Relaxed crystal structures

MgCoCr4O8 (F-43m), relaxed in r2SCAN+U:
{"group": "F-43m", "cell": {"a": 8.348}, "sites": [["Mg", "4a", 0, 0, 0], ["Co", "4c", 0.25, 0.25, 0.25], ["Cr", "16e", 0.6253, 0.6253, 0.6253], ["O", "16e", 0.3866, 0.3866, 0.3866], ["O", "16e", 0.8638, 0.8638, 0.8638]]}

LiDy4CoO8 (C2/m), relaxed in r2SCAN+U:
{"group": "C2/m", "cell": {"a": 11.532, "b": 5.1, "c": 5.366, "beta": 90.19}, "sites": [["Co", "2a", 0, 0, 0], ["Li", "2d", 0, 0.5, 0.5], ["Dy", "4i", 0.3641, 0, 0.0257], ["Dy", "4i", 0.1345, 0, 0.5147], ["O", "4i", 0.1709, 0, 0.9405], ["O", "4i", 0.3147, 0, 0.4263], ["O", "8j", 0.0177, 0.2504, 0.2449]]}

LiLa4CoO8 (C2/m), relaxed in r2SCAN+U:
{"group": "C2/m", "cell": {"a": 12.555, "b": 5.355, "c": 5.378, "beta": 89.99}, "sites": [["Co", "2a", 0, 0, 0], ["Li", "2d", 0, 0.5, 0.5], ["La", "4i", 0.3648, 0, 0.0111], ["La", "4i", 0.1347, 0, 0.4996], ["O", "4i", 0.1628, 0, 0.9894], ["O", "4i", 0.3181, 0, 0.4708], ["O", "8j", 0.0036, 0.2497, 0.2428]]}

LiHo4CoO8 (C2/m), relaxed in r2SCAN+U:
{"group": "C2/m", "cell": {"a": 11.435, "b": 5.081, "c": 5.368, "beta": 90.23}, "sites": [["Co", "2a", 0, 0, 0], ["Li", "2d", 0, 0.5, 0.5], ["Ho", "4i", 0.364, 0, 0.0266], ["Ho", "4i", 0.1347, 0, 0.5157], ["O", "4i", 0.1717, 0, 0.9363], ["O", "4i", 0.3142, 0, 0.4226], ["O", "8j", 0.0192, 0.2505, 0.2449]]}

La4CuCoO8 (C2/m), relaxed in r2SCAN+U:
{"group": "C2/m", "cell": {"a": 12.886, "b": 5.389, "c": 5.556, "beta": 89.62}, "sites": [["Co", "2a", 0, 0, 0], ["Cu", "2d", 0, 0.5, 0.5], ["La", "4i", 0.3605, 0, 0.0143], ["La", "4i", 0.1372, 0, 0.5128], ["O", "4i", 0.1786, 0, 0.9476], ["O", "4i", 0.3115, 0, 0.4343], ["O", "8j", 0.0124, 0.2534, 0.2516]]}

Bi4NiCoO8 (P4/n), relaxed in r2SCAN+U:
{"group": "P4/n", "origin": 2, "cell": {"a": 8.497, "c": 5.835}, "sites": [["Ni", "2c", 0.25, 0.25, 0.0786], ["Co", "2c", 0.25, 0.25, 0.5729], ["Bi", "8g", 0.9191, 0.0825, 0.2502], ["O", "8g", 0.0565, 0.3552, 0.0862], ["O", "8g", 0.042, 0.1425, 0.5926]]}

Bi4NiCoO8 (P4/n), relaxed in r2SCAN:
{"group": "P4/n", "origin": 2, "cell": {"a": 8.487, "c": 5.786}, "sites": [["Ni", "2c", 0.25, 0.25, 0.0479], ["Co", "2c", 0.25, 0.25, 0.5971], ["Bi", "8g", 0.9197, 0.0852, 0.247], ["O", "8g", 0.043, 0.3557, 0.0894], ["O", "8g", 0.0571, 0.1442, 0.5926]]}

Lu4CoMnO8 (P2/m), relaxed in r2SCAN+U:
{"group": "P2/m", "cell": {"a": 5.57, "b": 3.269, "c": 9.204, "beta": 89.07}, "sites": [["Co", "1a", 0, 0, 0], ["Mn", "1g", 0.5, 0, 0.5], ["Lu", "2n", 0.0801, 0.5, 0.3229], ["Lu", "2n", 0.5821, 0.5, 0.172], ["O", "2n", 0.2535, 0.5, 0.0433], ["O", "2n", 0.7617, 0.5, 0.4593], ["O", "2m", 0.3621, 0, 0.2843], ["O", "2m", 0.8617, 0, 0.2098]]}

CaLu4CoO8 (Pmc21), relaxed in r2SCAN+U:
{"group": "Pmc2_1", "cell": {"a": 3.224, "b": 11.199, "c": 9.738}, "sites": [["Lu", "2a", 0, 0.4074, 0.753], ["Lu", "2a", 0, 0.8665, 0.4048], ["Co", "2a", 0, 0.3729, 0.4326], ["O", "2a", 0, 0.9306, 0.1914], ["O", "2a", 0, 0.2192, 0.1106], ["O", "2a", 0, 0.5446, 0.4828], ["O", "2a", 0, 0.1947, 0.4093], ["Ca", "2b", 0.5, 0.104, 0.2421], ["Lu", "2b", 0.5, 0.6421, 0.5734], ["Lu", "2b", 0.5, 0.1512, 0.5627], ["O", "2b", 0.5, 0.5522, 0.7701], ["O", "2b", 0.5, 0.2739, 0.8535], ["O", "2b", 0.5, 0.9828, 0.4484], ["O", "2b", 0.5, 0.3474, 0.5933]]}

LiLa4CoO8 (C2/m), relaxed in HSE06:
{"group": "C2/m", "cell": {"a": 12.508, "b": 5.335, "c": 5.371, "beta": 89.94}, "sites": [["Co", "2a", 0, 0, 0], ["Li", "2d", 0, 0.5, 0.5], ["La", "4i", 0.365, 0, 0.0132], ["La", "4i", 0.1344, 0, 0.4999], ["O", "4i", 0.1625, 0, 0.9867], ["O", "4i", 0.3174, 0, 0.4655], ["O", "8j", 0.0043, 0.249, 0.2422]]}

LiBi4CoO8 (P-1), relaxed in r2SCAN+U:
{"group": "P-1", "cell": {"a": 5.381, "b": 5.42, "c": 6.999, "alpha": 91.38, "beta": 107.98, "gamma": 91.86}, "sites": [["Li", "1a", 0, 0, 0], ["Bi", "2i", 0.1714, 0.4943, 0.2569], ["Bi", "2i", 0.3823, 0.0091, 0.7097], ["Co", "1e", 0.5, 0.5, 0], ["O", "2i", 0.1946, 0.6779, 0.9923], ["O", "2i", 0.2592, 0.9256, 0.3683], ["O", "2i", 0.3201, 0.2185, 0.0631], ["O", "2i", 0.3927, 0.422, 0.7134]]}

Bi4NiCoO8 (P-1), relaxed in r2SCAN+U:
{"group": "P-1", "cell": {"a": 5.66, "b": 5.651, "c": 7.082, "alpha": 88.84, "beta": 115.43, "gamma": 92.11}, "sites": [["Ni", "1a", 0, 0, 0], ["Bi", "2i", 0.1939, 0.5244, 0.2769], ["Bi", "2i", 0.4151, 0.0206, 0.7186], ["Co", "1e", 0.5, 0.5, 0], ["O", "2i", 0.2684, 0.7592, 1.0176], ["O", "2i", 0.2462, 0.9309, 0.3527], ["O", "2i", 0.2828, 0.2574, 0.0723], ["O", "2i", 0.3847, 0.4211, 0.6273]]}

NaBi4CoO8 (P-1), no spin, relaxed in r2SCAN+U:
{"group": "P-1", "cell": {"a": 5.568, "b": 5.729, "c": 6.922, "alpha": 92, "beta": 108.35, "gamma": 91.05}, "sites": [["Na", "1a", 0, 0, 0], ["Bi", "2i", 0.1881, 0.501, 0.2577], ["Bi", "2i", 0.3797, 0.0122, 0.7018], ["Co", "1e", 0.5, 0.5, 0], ["O", "2i", 0.1891, 0.6547, 0.9806], ["O", "2i", 0.2695, 0.9287, 0.3664], ["O", "2i", 0.3471, 0.2364, 0.0856], ["O", "2i", 0.4006, 0.3984, 0.7147]]}

Bi4CuCoO8 (P-1), relaxed in r2SCAN+U:
{"group": "P-1", "cell": {"a": 5.379, "b": 5.544, "c": 7.504, "alpha": 88, "beta": 114.44, "gamma": 93.78}, "sites": [["Co", "1a", 0, 0, 0], ["Bi", "2i", 0.1911, 0.5202, 0.2824], ["Bi", "2i", 0.3948, 0.0123, 0.7036], ["Cu", "1e", 0.5, 0.5, 0], ["O", "2i", 0.2968, 0.7616, 0.0452], ["O", "2i", 0.2403, 0.9311, 0.3534], ["O", "2i", 0.2967, 0.2653, 0.0906], ["O", "2i", 0.3649, 0.4067, 0.6035]]}

Bi4NiCoO8 (P-4), relaxed in r2SCAN+U:
{"group": "P-4", "cell": {"a": 8.46, "c": 6.179}, "sites": [["Bi", "4h", 0.1611, 0.1665, 0.237], ["Bi", "4h", 0.3298, 0.3384, 0.7393], ["Ni", "2g", 0, 0.5, 0.0139], ["Co", "2g", 0, 0.5, 0.5095], ["O", "4h", 0.0869, 0.3561, 0.7722], ["O", "4h", 0.1451, 0.4099, 0.2678], ["O", "4h", 0.1525, 0.6971, 0.4848], ["O", "4h", 0.192, 0.653, 0.9883]]}

Bi4NiCoO8 (Pba2), relaxed in r2SCAN+U:
{"group": "Pba2", "cell": {"a": 8.776, "b": 8.186, "c": 6.239}, "sites": [["Ni", "2b", 0, 0.5, 0], ["Co", "2b", 0, 0.5, 0.5038], ["Bi", "4c", 0.1716, 0.1586, 0.2467], ["Bi", "4c", 0.324, 0.3504, 0.7498], ["O", "4c", 0.1667, 0.6793, 0.0008], ["O", "4c", 0.174, 0.6754, 0.5039], ["O", "4c", 0.138, 0.4102, 0.2476], ["O", "4c", 0.0906, 0.3557, 0.7537]]}

Bi4CuCoO8 (P2/c), relaxed in r2SCAN:
{"group": "P2/c", "cell": {"a": 8.43, "b": 5.865, "c": 11.887, "beta": 134.72}, "sites": [["Bi", "4g", 0.1654, 0.2526, 0.0834], ["Bi", "4g", 0.4995, 0.2496, 0.9178], ["Cu", "2e", 0, 0.5766, 0.25], ["Co", "2e", 0, 0.0785, 0.25], ["O", "4g", 0.0995, 0.4099, 0.6438], ["O", "4g", 0.0907, 0.0897, 0.4448], ["O", "4g", 0.309, 0.4097, 0.954], ["O", "4g", 0.3035, 0.0867, 0.3548]]}

Bi4CuCoO8 (P-4), relaxed in r2SCAN:
{"group": "P-4", "cell": {"a": 8.527, "c": 5.949}, "sites": [["Bi", "4h", 0.1495, 0.1787, 0.2641], ["Bi", "4h", 0.327, 0.3376, 0.77], ["Cu", "2g", 0, 0.5, -0.0437], ["Co", "2g", 0, 0.5, 0.4735], ["O", "4h", 0.0854, 0.36, 0.7108], ["O", "4h", 0.1414, 0.4204, 0.1996], ["O", "4h", 0.2149, 0.6454, 0.5325], ["O", "4h", 0.265, 0.1385, 0.9601]]}

Bi4CuCoO8 (P-4), relaxed in r2SCAN+U:
{"group": "P-4", "cell": {"a": 8.543, "c": 5.97}, "sites": [["Bi", "4h", 0.1614, 0.1751, 0.2301], ["Bi", "4h", 0.3225, 0.3491, 0.737], ["Cu", "2g", 0, 0.5, 0.0413], ["Co", "2g", 0, 0.5, 0.5289], ["O", "4h", 0.0812, 0.3583, 0.8005], ["O", "4h", 0.1397, 0.4157, 0.2858], ["O", "4h", 0.1469, 0.7148, 0.4696], ["O", "4h", 0.2335, 0.6395, 0.9603]]}
